Relaxed structures: amorphous SiO2/HfO2 with an oxide layer of 50% Pr and 50% V

Each slab has the added oxide between SiO2 below and HfO2 above. Learned potentials melted, quenched and relaxed it. DFT then relaxed only its middle, for up to 12 steps.

A slab (Hf24O112Pr4Si24V4), relaxed in r2SCAN:
168
Lattice="10.5 0 0 0 10.5 0 0 0 30" pbc="T T F"
O 2.104 0.169 5.532
O 1.002 2.716 5.469
O 2.278 7.878 5.491
O 9.487 4.816 5.586
O 1.642 5.239 5.598
O 3.65 2.209 5.734
O 10.461 9.365 5.793
Si 0.465 4.179 6.011
Si 2.14 1.703 6.084
Si 1.547 9.244 6.073
O 7.857 9.764 6.14
O 6.905 5.936 6.234
O 4.192 6.049 6.176
Si 2.596 6.413 6.196
O 9.032 7.354 6.177
O 5.622 3.816 6.333
Si 8.516 5.862 6.447
O 6.033 1.217 6.506
Si 9.152 8.893 6.605
Si 4.952 2.414 6.682
Si 5.515 5.344 6.849
Si 6.982 0.121 7.208
O 0.287 3.91 7.601
O 2.01 1.713 7.72
O 1.738 9.137 7.676
O 2.138 6.531 7.751
O 8.753 5.523 8.011
O 6.092 9.52 8.038
O 8.085 0.843 8.191
O 4.447 2.524 8.232
O 9.304 9.105 8.24
O 5.449 5.414 8.485
O 3.814 0.083 8.6
Si 2.284 7.912 8.573
Si 9.769 4.477 8.701
Si 3.244 1.565 8.762
O 3.886 8.082 8.822
Si 4.805 9.402 9.009
Si 9.008 10.369 9.192
O 9.191 3.195 9.477
O 10.379 5.547 9.753
O 10.348 0.221 9.994
O 6.71 3.54 10.017
Si 5.606 4.726 9.966
O 1.553 7.618 10.004
O 2.599 2.177 10.132
O 4.186 4.12 10.341
O 7.947 9.824 10.312
O 5.124 9.781 10.548
Si 8.118 3.1 10.69
Si 0.936 6.193 10.736
Si 2.836 3.582 10.971
O 1.929 4.945 11.005
O 5.921 5.718 11.236
O 8.054 1.662 11.426
O 8.615 4.214 11.748
Pr 0.707 9.412 11.725
Si 8.027 0.058 11.753
O 0.389 6.953 12.046
Si 5.147 10.235 12.12
O 4.7 1.272 12.425
O 2.849 3.101 12.501
O 9.197 9.849 12.616
O 6.705 10.11 12.579
Si 5.728 5.381 12.846
O 4.276 9.136 12.859
O 5.237 3.853 13.082
Si 4.19 2.588 13.297
Si 8.621 4.525 13.33
O 2.038 8.368 13.442
O 7.234 5.439 13.529
O 4.952 6.62 13.533
O 9.7 5.572 13.875
O 8.83 3.104 14.059
V 3.66 7.887 14.075
Hf 0.761 6.864 14.237
Pr 7.978 7.922 14.166
O 3.812 2.298 14.799
O 10.127 8.313 14.811
O 2.68 6.561 14.939
O 6.62 9.274 15.262
Si 9.641 2.606 15.419
O 0.673 3.173 15.45
O 4.045 8.723 15.422
O 9.625 1.057 15.674
O 8.238 6.445 16.072
O 0.479 6 16.157
Hf 2.41 2.67 16.285
O 2.242 0.557 16.41
O 6.878 1.24 16.433
O 8.794 3.56 16.544
V 9.382 5.383 16.589
O 3.25 4.466 16.728
V 6.802 10.057 16.747
Pr 10.484 9.869 16.983
O 1.93 8.358 17.108
Hf 2.477 6.28 17.164
Hf 3.349 9.703 17.234
O 8.228 9.492 17.367
O 5.395 9.539 17.769
Hf 7.08 2.695 17.886
O 5.101 2.243 18.148
O 4.189 6.823 18.095
O 2.079 2.584 18.241
O 9.465 5.532 18.218
O 6.394 4.532 18.348
O 1.616 5.303 18.722
O 10.369 0.891 18.896
O 3.299 0.201 19.008
Pr 3.988 4.195 19.081
O 7.256 1.2 19.221
O 7.154 7.863 19.163
O 10.441 8.273 19.218
Hf 5.243 7.958 19.502
O 8.579 3.418 19.558
O 2.864 8.173 19.673
Hf 5.088 1.178 19.88
Hf 1.834 1.403 19.855
Hf 10.497 4.845 19.886
Hf 9.018 1.322 20.248
Hf 7.159 4.803 20.19
Hf 8.649 8.088 20.344
V 1.374 8.241 20.328
O 3.497 2.347 20.443
O 0.416 2.894 20.635
O 5.942 3.097 20.633
O 8.785 6.009 20.56
O 5.612 6.249 20.591
O 5.432 9.765 20.59
O 1.144 9.942 20.722
O 0.795 6.522 20.776
O 8.795 9.969 20.803
O 1.948 1.166 22.297
O 7.195 1.162 22.285
O 1.952 4.663 22.304
O 7.198 4.669 22.288
O 1.948 8.159 22.297
O 7.197 8.16 22.292
O 4.669 1.154 22.486
O 9.924 1.164 22.487
O 4.674 4.657 22.494
O 9.925 4.661 22.491
O 4.672 8.155 22.492
O 9.923 8.162 22.485
Hf 0.542 2.912 22.786
Hf 5.785 2.906 22.769
Hf 0.543 6.412 22.782
Hf 5.791 6.407 22.78
Hf 0.54 9.911 22.777
Hf 5.786 9.907 22.775
Hf 3.204 1.153 23.882
Hf 8.451 1.161 23.871
Hf 3.207 4.654 23.887
Hf 8.452 4.661 23.874
Hf 3.204 8.153 23.883
Hf 8.455 8.161 23.874
O 7.16 2.913 24.237
O 1.913 9.911 24.249
O 7.16 9.917 24.243
O 1.912 2.906 24.261
O 4.356 2.901 24.305
O 9.6 2.91 24.307
O 1.912 6.413 24.259
O 4.356 6.403 24.31
O 7.162 6.412 24.253
O 9.601 6.413 24.301
O 4.355 9.903 24.307
O 9.601 9.911 24.3

A slab (Hf24O112Pr4Si24V4), relaxed in r2SCAN:
168
Lattice="10.5 0 0 0 10.5 0 0 0 30" pbc="T T F"
O 3.56 4.599 5.303
O 1.228 3.155 5.506
O 5.62 2.829 5.629
O 6.222 5.467 5.557
O 1.014 5.761 5.656
O 0.452 0.403 5.901
Si 5.069 4.354 5.95
O 6.392 0.08 6.014
Si 2.032 4.522 5.955
O 8.871 6.285 5.971
O 6.923 8.059 6.079
O 0.21 8.219 6.161
Si 7.275 6.494 6.312
Si 0.953 1.858 6.467
Si 10.4 6.647 6.457
Si 6.131 1.59 6.581
Si 10.399 9.663 6.833
Si 7.186 9.444 6.893
O 8.786 9.761 7.004
O 2.431 1.623 7.076
O 7.603 1.926 7.141
O 10.278 2.245 7.521
O 4.848 4.446 7.556
O 2.263 4.556 7.567
O 5.017 1.381 7.735
O 8.531 4.134 7.896
O 7.056 6.276 7.904
Si 8.781 2.547 8.028
O 0.083 6.417 8.067
Si 3.51 1.493 8.269
O 0.661 9.747 8.279
O 6.623 9.384 8.428
Si 3.548 4.322 8.526
Si 7.683 5.137 8.835
O 3.064 0.186 9.078
O 3.448 2.837 9.173
Si 1.813 9.707 9.393
O 8.659 2.106 9.572
Si 10.293 6.181 9.644
O 3.602 5.37 9.722
O 6.553 4.477 9.755
O 8.744 5.798 9.842
O 2.609 8.33 9.789
Si 6.547 9.418 10.059
O 0.635 4.96 10.323
O 5.009 9.229 10.482
O 10.486 7.484 10.607
O 7.125 0.32 10.689
O 7.278 8.112 10.699
O 1.006 10.185 10.693
Si 8.027 1.65 10.995
Si 3.713 8.451 11.01
Si 3.779 5.393 11.332
Si 6.532 4.371 11.378
O 4.012 6.976 11.617
O 7.221 2.922 11.667
O 4.982 4.427 11.817
Si 0.923 4.741 11.924
O 9.238 1.295 12.014
O 2.519 4.778 12.115
O 7.15 5.723 12.057
Si 7.324 7.351 12.143
Si 10.312 7.481 12.243
O 3.057 9.41 12.16
Si 1.522 9.928 12.204
O 0.318 3.354 12.473
O 0.334 6.021 12.738
O 8.794 7.63 12.74
O 1.326 0.898 12.835
Si 10.471 1.833 12.925
O 0.643 8.726 12.868
O 6.219 8.067 13.113
O 10.172 1.621 14.498
O 7.033 1.89 14.713
V 5.515 8.314 14.746
O 3.931 7.864 14.767
O 8.337 9.695 15.133
V 7.22 0.404 15.463
O 5.637 9.982 15.498
O 2.014 10.247 15.463
V 1.043 1.149 15.595
O 6.379 7.301 15.711
O 1.978 2.57 15.786
O 9.331 3.976 15.847
O 9.95 6.726 16.161
Pr 2.305 8.087 16.523
Pr 6.684 3.262 16.76
V 9.694 5.155 16.876
O 3.863 5.377 16.94
O 0.287 0.872 17.033
O 7.574 0.945 17.039
O 4.501 2.57 17.011
Pr 8.211 8.065 17.008
Hf 2.866 3.665 17.273
O 7.889 5.504 17.324
O 0.988 4.932 17.405
O 4.245 8.184 17.638
Pr 4.38 0.257 18.06
O 2.201 9.758 18.465
Hf 4.403 6.372 18.594
O 2.257 2.061 18.698
O 9.437 9.738 18.729
O 6.383 9.782 18.69
O 6.392 2.062 18.847
O 2.29 7.106 18.813
O 6.39 7.232 18.832
O 9.534 4.591 18.914
O 9.508 1.839 19.04
O 9.535 7.071 18.971
Hf 0.694 0.568 19.058
Hf 7.856 0.582 19.235
O 5.841 4.754 19.195
O 2.931 4.62 19.282
Hf 0.839 5.744 19.369
Hf 7.756 5.768 19.416
Hf 2.565 8.568 20.295
O 4.261 9.707 20.307
Hf 6.037 8.596 20.366
Hf 2.458 3.058 20.47
Hf 6.128 3.168 20.456
Hf 9.551 3.2 20.484
Hf 9.554 8.498 20.463
O 0.79 9.645 20.58
O 4.31 7.152 20.677
O 7.828 9.658 20.747
O 0.795 4.321 20.756
O 7.838 4.33 20.8
O 0.814 1.796 20.877
O 7.778 1.84 20.945
O 4.306 2.287 20.859
O 0.797 7.119 20.926
O 7.827 7.125 20.953
O 2.549 3.047 22.573
O 6.051 3.051 22.57
O 9.543 3.053 22.574
O 2.564 8.296 22.566
O 6.058 8.3 22.566
O 9.55 8.301 22.572
O 2.553 0.521 22.762
O 6.057 0.524 22.761
O 9.555 0.523 22.764
O 2.557 5.769 22.765
O 6.057 5.771 22.768
O 9.557 5.775 22.775
Hf 0.804 1.637 23.055
Hf 4.305 1.638 23.05
Hf 7.805 1.643 23.053
Hf 0.809 6.884 23.055
Hf 4.308 6.887 23.052
Hf 7.805 6.89 23.058
Hf 2.555 4.301 24.158
Hf 6.053 4.301 24.158
Hf 9.552 4.302 24.162
Hf 2.559 9.549 24.151
Hf 6.058 9.552 24.15
Hf 9.556 9.554 24.155
O 0.799 3.005 24.528
O 4.304 3.007 24.525
O 7.798 3.009 24.53
O 0.814 8.255 24.522
O 4.312 8.258 24.523
O 7.802 8.26 24.53
O 0.807 0.196 24.581
O 4.306 0.2 24.575
O 7.808 0.203 24.578
O 0.809 5.447 24.588
O 4.303 5.45 24.583
O 7.803 5.452 24.587

A slab (Hf24O112Pr4Si24V4), relaxed in r2SCAN:
168
Lattice="10.5 0 0 0 10.5 0 0 0 30" pbc="T T F"
O 8.038 7.598 5.48
O 9.515 9.741 5.503
O 1.297 8.131 5.566
O 1.598 0.231 5.73
O 1.614 5.299 5.683
O 8.597 4.931 5.866
O 2.584 2.646 5.98
O 6.602 9.758 5.959
Si 8.099 9.102 6.11
Si 0.568 9.525 6.063
O 4.185 0.449 6.441
Si 8.619 6.443 6.444
Si 1.216 6.733 6.407
O 0.085 3.268 6.478
Si 1.607 3.85 6.488
Si 2.69 1.112 6.563
O 10.165 6.702 6.846
Si 9.147 3.828 6.942
O 7.977 2.748 7.107
Si 5.559 10.349 7.099
O 2.138 6.81 7.742
O 8.351 9.051 7.722
O 0.426 9.484 7.69
O 6.371 1.012 7.846
O 7.773 6.522 7.817
O 2.039 4.202 8.006
O 2.243 1.185 8.132
O 9.152 0.88 8.307
Si 7.746 1.691 8.303
O 5.19 9.317 8.331
O 9.245 4.48 8.45
Si 9.56 9.828 8.477
Si 2.451 5.575 8.754
Si 8.066 5.465 8.998
O 4.051 5.562 9
O 6.657 4.666 9.077
O 4.538 1.198 9.504
Si 2.921 0.977 9.57
Si 4.739 10.047 9.705
O 7.436 1.955 9.906
Si 5.323 5.187 9.954
O 9.68 9.496 10.044
O 3.127 9.868 10.001
O 1.584 5.626 10.12
O 8.668 6.231 10.265
O 2.297 1.924 10.668
O 5.839 6.502 10.814
O 5.882 9.971 10.84
O 4.726 4.144 11.051
V 6.83 0.942 11.208
O 10.457 1.106 11.457
Si 9.723 10.147 11.535
Si 1.297 5.16 11.645
Si 1.194 2.07 11.816
O 0.762 3.623 11.819
Si 8.867 5.701 11.786
O 8.203 0.221 11.938
O 8.46 4.185 11.908
O 10.481 6.033 12.191
O 6.276 1.865 12.427
O 2.703 5.282 12.44
Si 6.161 6.67 12.419
Si 4.171 4.471 12.585
O 10.162 9.119 12.626
O 7.804 6.625 12.675
O 5.612 8.048 13.044
O 5.289 5.527 13.164
O 1.768 1.638 13.255
O 4.029 3.223 13.525
Pr 8.396 2.866 13.757
O 4.31 9.979 14.318
Pr 10.252 7.805 14.433
Si 5.068 8.579 14.481
O 9.69 4.913 14.571
O 10.151 1.236 14.703
Si 1.197 1.622 14.756
Pr 5.13 1.632 14.808
O 7.397 1.079 14.963
O 6.751 3.85 15.004
O 1.383 8.973 15.201
O 1.498 5.935 15.327
O 3.974 7.714 15.333
O 1.338 3.144 15.482
O 6.388 8.629 15.458
V 0.435 4.731 15.655
O 2.322 1.004 15.761
O 8.074 6.687 16.104
O 8.859 9.169 16.092
Hf 8.767 0.767 16.296
Hf 2.918 9.436 16.277
O 8.881 3.047 16.403
Si 7.587 8.191 16.436
Hf 7.567 4.731 16.509
O 4.153 2.97 16.561
O 4.629 0.094 16.813
Pr 3.776 5.979 16.947
V 2.656 2.532 17.036
O 10.24 5.162 17.215
O 10.498 1.434 17.503
O 5.865 5.088 17.511
O 2.239 4.061 17.794
O 7.613 0.657 17.914
O 1.629 6.901 17.905
O 3.946 8.268 17.904
O 7.051 8.361 17.999
O 1.648 9.546 18.042
Hf 9.694 3.253 18.321
O 2.728 1.476 18.358
Hf 5.445 9.835 18.376
O 7.931 4.163 18.53
V 0.417 6.165 18.845
O 9.526 7.048 19.112
Hf 0.303 0.295 19.193
O 5.512 1.165 19.241
O 4.08 5.749 19.319
O 0.381 4.528 19.481
Hf 6.027 4.656 19.536
Hf 2.607 8.414 19.493
O 9.286 9.677 19.607
O 9.473 1.901 19.765
Hf 7.538 1.161 19.895
Hf 7.975 8.109 19.938
O 4.012 9.818 19.887
O 4.331 3.356 19.989
Hf 2.629 4.481 19.971
Hf 3.701 1.411 20.169
O 6.798 6.397 20.328
O 1.582 6.516 20.313
O 1.882 2.625 20.439
O 6.786 9.724 20.369
O 6.826 2.943 20.486
O 1.516 9.872 20.488
O 2.824 1.097 22.066
O 8.075 1.097 22.071
O 2.822 4.597 22.069
O 8.074 4.597 22.072
O 2.825 8.097 22.065
O 8.076 8.096 22.071
O 0.296 1.097 22.259
O 5.546 1.097 22.263
O 0.294 4.598 22.263
O 5.544 4.595 22.262
O 0.295 8.098 22.262
O 5.548 8.096 22.262
Hf 1.41 2.848 22.55
Hf 1.41 6.348 22.549
Hf 1.412 9.847 22.547
Hf 6.662 2.847 22.555
Hf 6.661 6.345 22.553
Hf 6.662 9.847 22.552
Hf 4.075 8.096 23.65
Hf 4.074 1.095 23.652
Hf 9.327 1.095 23.654
Hf 4.073 4.595 23.653
Hf 9.325 4.596 23.657
Hf 9.325 8.097 23.655
O 2.779 2.849 24.025
O 8.031 2.849 24.03
O 8.029 6.348 24.029
O 2.778 6.351 24.024
O 2.78 9.85 24.022
O 8.03 9.849 24.028
O 5.221 2.846 24.08
O 10.473 2.845 24.076
O 5.219 6.345 24.075
O 10.472 6.347 24.078
O 5.221 9.845 24.075
O 10.473 9.847 24.075

A slab (Hf24O112Pr4Si24V4), relaxed in r2SCAN:
168
Lattice="10.5 0 0 0 10.5 0 0 0 30" pbc="T T F"
O 6.117 7.909 5.338
O 3.55 8.438 5.277
O 8.722 7.001 5.509
O 0.806 8.001 5.471
O 2.307 5.9 5.718
O 5.354 0.035 5.936
Si 2.321 7.546 5.899
O 6.654 5.325 5.979
Si 4.986 8.916 5.963
Si 7.18 6.887 6.069
O 6.625 2.439 6.341
Si 10.06 7.42 6.375
O 7.717 10.283 6.805
Si 6.469 0.862 6.861
O 0.992 3.598 6.912
Si 6.401 3.985 6.922
Si 1.484 5.181 6.966
O 0.138 6.085 7.136
O 9.618 8.591 7.427
O 4.889 4.062 7.491
O 2.421 7.739 7.514
O 7.299 7.582 7.555
O 4.834 8.659 7.57
Si 8.091 9.01 7.792
O 7.447 4.266 8.121
Si 1.266 2.675 8.247
O 2.571 5.163 8.192
O 0.709 1.144 8.359
O 2.889 2.609 8.438
Si 3.432 8.661 8.364
O 2.777 10.134 8.357
O 6.251 1.048 8.486
Si 3.678 4.028 8.558
O 7.784 9.571 9.25
Si 1.561 0.126 9.323
O 0.775 3.492 9.58
Si 7.633 4.257 9.71
Si 6.766 0.202 9.802
O 3.819 8.066 9.821
O 0.568 9.496 9.925
O 8.801 3.235 10.016
O 4.154 4.399 10.048
O 8.004 5.719 10.184
O 5.462 10.014 10.449
O 2.352 0.784 10.537
O 9.092 7.901 10.632
Si 10.241 3.196 10.775
O 6.511 3.783 10.844
O 6.336 7.589 10.835
Si 5.008 8.509 10.843
O 7.621 0.919 10.979
Si 7.838 7.019 11.123
O 10.278 1.61 11.209
Si 10.296 8.809 11.178
O 4.57 2.094 11.306
Si 4.918 3.664 11.251
Si 3.091 1.524 11.745
Si 8.967 0.915 11.923
O 0.832 7.891 11.999
O 10.116 4.081 12.118
O 9.543 9.897 12.172
O 2.235 2.74 12.269
O 4.345 8.51 12.305
O 4.807 4.39 12.697
O 7.988 6.604 12.666
O 3.295 0.393 12.886
Pr 7.929 4.121 13.046
O 8.716 1.809 13.233
O 2.465 6.189 13.289
Si 3.603 9.417 13.423
Si 1.392 7.429 13.461
Pr 0.743 2.576 13.966
V 3.615 5.05 13.972
O 2.283 8.683 13.973
O 0.209 7.07 14.456
O 4.645 9.537 14.629
O 2.72 3.937 14.753
O 7.387 5.279 14.866
Pr 8.57 7.389 14.862
O 4.636 5.752 15.106
O 1.499 1.016 15.365
O 9.818 3.699 15.58
O 5.272 3.252 16.209
O 8.87 9.397 16.201
Si 4.729 9.615 16.223
Hf 6.203 4.978 16.414
O 6.311 9.781 16.46
O 8.252 1.45 16.727
O 3.904 0.413 16.8
O 7.692 6.686 17.017
O 4.174 8.324 16.986
V 9.284 3.235 17.105
V 7.854 10.378 17.098
Hf 1.831 0.887 17.206
O 7.703 3.855 17.208
O 0.046 1.733 17.617
Hf 4.843 2.086 17.683
O 5.411 5.792 18.217
O 10.006 4.153 18.358
O 6.158 0.903 18.546
O 2.927 2.17 18.526
O 1.174 10.001 18.562
V 7.721 6.932 18.715
Hf 4.348 7.448 18.736
O 8.37 10.091 18.8
O 5.68 3.286 19.074
O 2.553 6.683 19.08
O 6.514 8.111 19.137
Hf 9.983 0.819 19.324
O 9.099 7.634 19.38
O 7.698 5.428 19.607
O 8.511 2.072 19.91
O 3.706 9.069 19.954
Hf 5.752 4.947 20.205
Hf 6.541 1.856 20.258
O 0.662 2.055 20.309
Hf 1.487 9.114 20.346
Hf 2.634 2.398 20.618
O 3.859 4.073 20.593
Pr 9.504 4.021 20.651
O 4.603 6.558 20.699
O 10.113 9.757 20.747
O 4.491 1.352 20.791
Hf 8.087 8.98 20.751
Hf 2.736 5.77 20.863
O 6.645 10.499 21.3
O 2.274 0.221 21.354
O 6.85 3.699 21.382
O 1.502 4.133 21.368
O 1.605 7.427 21.438
O 7.155 7.509 21.515
Hf 4.397 10.021 21.451
O 3.08 2.171 23.057
O 8.329 2.168 23.055
O 3.081 5.66 23.055
O 8.329 5.665 23.055
O 3.083 9.161 23.051
O 8.335 9.163 23.055
O 0.55 2.164 23.246
O 5.8 2.165 23.249
O 0.551 5.663 23.246
O 5.806 9.162 23.243
O 5.801 5.663 23.251
O 0.555 9.164 23.253
Hf 1.667 0.415 23.536
Hf 6.918 0.415 23.531
Hf 1.67 3.914 23.538
Hf 6.919 3.914 23.537
Hf 1.67 7.412 23.533
Hf 6.921 7.413 23.537
Hf 4.332 2.164 24.642
Hf 9.581 2.164 24.64
Hf 4.332 5.662 24.643
Hf 9.583 5.663 24.64
Hf 4.335 9.161 24.635
Hf 9.582 9.163 24.642
O 3.035 0.416 25.006
O 8.283 0.417 25.008
O 3.036 3.921 25.016
O 8.287 3.921 25.013
O 3.039 7.414 25.005
O 8.289 7.416 25.012
O 0.226 0.415 25.065
O 5.477 0.411 25.056
O 0.23 3.911 25.063
O 5.481 3.91 25.067
O 0.232 7.411 25.063
O 5.482 7.415 25.064

A slab (Hf24O112Pr4Si24V4), relaxed in r2SCAN:
168
Lattice="10.5 0 0 0 10.5 0 0 0 30" pbc="T T F"
O 10.174 3.996 5.341
O 0.719 6.55 5.409
O 10.313 9.225 5.502
O 7.575 3.194 5.643
O 9.475 1.37 5.732
O 2.319 4.42 5.72
O 6.128 1.006 5.819
Si 9.132 2.937 6.05
O 4.923 3.544 5.994
Si 0.816 5 5.973
Si 0.765 8.012 6.112
O 2.261 8.677 6.173
Si 6.217 2.586 6.32
O 4.152 6.164 6.262
Si 10.264 0.127 6.386
O 5.412 8.695 6.396
Si 3.755 4.588 6.492
O 3.888 0.28 6.572
O 1.303 0.606 6.602
Si 5.433 10.312 6.713
Si 2.505 10.096 6.975
Si 4.936 7.294 7.138
O 0.504 5.069 7.571
O 6.242 6.45 7.585
O 9.269 3.171 7.654
O 0.287 7.834 7.657
O 9.679 10.195 7.849
O 6.409 2.52 7.945
O 8.171 8.088 8.007
O 3.454 4.271 8.056
O 6.099 10.469 8.196
Si 9.75 4.507 8.439
O 4.032 7.667 8.442
Si 9.619 8.668 8.407
O 8.523 5.543 8.565
Si 7.463 6.754 8.578
O 2.544 9.824 8.567
Si 6.594 1.3 9.007
Si 3.422 8.788 9.463
O 8.031 0.732 9.638
Si 2.961 4.494 9.611
O 1.906 5.754 9.927
O 9.781 8.48 9.931
O 2.065 3.147 9.967
O 10.108 4.133 9.957
O 6.964 6.875 10.135
O 10.418 1.587 10.327
O 4.56 9.615 10.3
O 5.911 1.866 10.366
Si 0.606 3.032 10.644
O 4.202 4.624 10.599
O 2.562 8.112 10.629
Si 9.084 0.888 10.873
Si 1.825 6.785 11.205
Si 9.748 8.504 11.512
Si 6.997 7.217 11.702
O 0.424 7.444 11.825
O 9.624 10.117 11.778
Si 6.469 1.709 11.898
O 8.173 1.813 11.941
Si 4.993 9.533 11.856
O 8.374 7.923 12.115
O 5.689 8.08 12.105
O 0.555 3.233 12.229
O 6.083 0.16 12.272
O 2.456 6.008 12.461
Pr 4.307 4.5 12.831
O 6.931 5.931 12.76
O 3.699 9.691 12.81
O 5.953 2.819 12.89
Pr 9.402 3.505 13.63
O 2.031 7.911 14.018
O 0.085 5.452 14.078
Si 2.933 9.19 14.141
V 1.597 6.094 14.402
Si 6.793 6.164 14.403
O 2.747 4.775 14.624
O 2.046 10.433 14.721
O 5.328 5.67 14.767
O 6.911 7.777 14.768
O 10.112 1.738 14.962
O 7.999 5.366 15.174
O 4.205 8.857 15.185
O 9.743 9.687 15.191
V 0.43 0.275 15.401
V 5.783 8.597 15.835
O 1.598 6.497 16.049
O 7.73 2.879 16.057
O 6.434 10.014 16.37
Pr 3.766 5.642 16.603
V 8.221 4.352 16.7
Pr 8.39 0.841 16.914
O 0.394 0.405 17.126
O 5.534 7.477 17.122
O 4.655 3.737 17.231
O 9.81 4.076 17.201
O 7.236 4.793 18.007
O 6.805 1.895 18.75
O 1.761 5.654 18.812
O 9.372 1.731 18.853
Hf 5.5 3.618 18.922
O 1.43 2.224 19.011
O 4.634 5.741 19.02
O 1.62 9.074 18.981
O 9.621 9.081 18.956
O 4.348 9.199 19.02
O 6.887 9.247 18.993
O 4.287 1.913 19.124
O 9.699 5.762 19.119
Hf 0.469 0.339 19.232
Hf 0.467 4.026 19.158
Hf 5.588 7.585 19.224
Hf 0.473 7.405 19.376
Hf 5.615 0.341 19.465
O 7.196 7.153 20.359
Hf 8.216 2.082 20.45
Hf 2.896 2.197 20.522
O 7.146 3.884 20.461
Hf 8.328 5.501 20.534
Hf 3.127 5.617 20.476
Hf 2.981 9.138 20.533
Hf 8.325 9.122 20.478
O 1.896 0.393 20.723
O 1.859 4.005 20.714
O 9.697 3.766 20.822
O 4.38 3.863 20.843
O 1.902 7.317 20.788
O 9.679 0.312 20.942
O 7.119 0.399 20.854
O 4.438 7.435 20.947
O 9.69 7.451 20.998
O 4.401 0.278 21.055
O 3.28 2.116 22.617
O 8.531 2.118 22.621
O 3.271 5.602 22.62
O 8.521 5.602 22.621
O 3.278 9.105 22.619
O 8.53 9.105 22.619
O 0.554 2.107 22.811
O 5.805 2.111 22.814
O 0.548 5.604 22.816
O 5.797 5.61 22.82
O 0.555 9.102 22.808
O 5.801 9.107 22.815
Hf 4.69 0.36 23.103
Hf 9.941 0.354 23.102
Hf 4.684 3.858 23.106
Hf 9.931 3.854 23.107
Hf 4.684 7.357 23.107
Hf 9.936 7.353 23.104
Hf 2.022 2.107 24.199
Hf 7.273 2.11 24.204
Hf 2.017 5.602 24.203
Hf 7.268 5.607 24.207
Hf 2.021 9.102 24.199
Hf 7.271 9.107 24.201
O 0.873 0.352 24.626
O 3.312 0.359 24.568
O 6.124 0.358 24.629
O 8.564 0.359 24.568
O 0.867 3.854 24.633
O 3.308 3.856 24.577
O 6.117 3.858 24.636
O 8.558 3.858 24.582
O 0.869 7.355 24.632
O 3.309 7.355 24.574
O 6.119 7.362 24.637
O 8.561 7.355 24.572
